Relaxed structures from a DFT study of gaseous C2F3; name: trifluorovinyl radical

They can include metastable forms and fragments. An ion may have rearranged or come apart. Learned potentials proposed many of the starting structures.

The neutral form of the molecule with SMILES F[C]=C(F)F (2 C and 3 F atoms, doublet), relaxed in ωB97X-D3(BJ):
5
pbc="F F F"
F 1.915 0.182 -0.04
C 0.801 -0.485 0.074
C -0.438 -0.056 0.012
F -1.486 -0.845 0.146
F -0.793 1.204 -0.192

The cation of the molecule with SMILES F[C]=C(F)F (2 C and 3 F atoms, charge +1, triplet), relaxed in ωB97X-D3(BJ):
5
pbc="F F F"
F 1.83 0.398 -0.117
C 0.895 -0.375 0.165
C -0.483 -0.09 0.025
F -1.342 -0.95 0.342
F -0.9 1.017 -0.415

The anion of the molecule with SMILES F[C]=C(F)F (2 C and 3 F atoms, charge -1, singlet), relaxed in ωB97X-D3(BJ):
5
pbc="F F F"
F 1.794 0.34 -0.303
C 0.837 -0.66 0.063
C -0.37 -0.098 0.07
F -1.513 -0.772 0.376
F -0.748 1.19 -0.207

The neutral form of the molecule with SMILES [C]=C(F)F (2 C and 2 F atoms, singlet), relaxed in ωB97X-D3(BJ):
4
pbc="F F F"
C -0.754 -1.138 0.018
C -0.014 -0.021 0
F -0.533 1.187 -0.016
F 1.3 -0.028 -0.003

The cation of the molecule with SMILES [C]=C(F)F (2 C and 2 F atoms, charge +1, doublet), relaxed in ωB97X-D3(BJ):
4
pbc="F F F"
C -0.808 -1.173 0.014
C 0.028 0.041 0
F -0.494 1.174 -0.113
F 1.274 -0.042 0.099

The anion of the molecule with SMILES [C]=C(F)F (2 C and 2 F atoms, charge -1, doublet), relaxed in ωB97X-D3(BJ):
4
pbc="F F F"
C -0.748 -1.191 -0.181
C -0.055 -0.088 -0.013
F -0.52 1.217 0.109
F 1.324 0.062 0.085
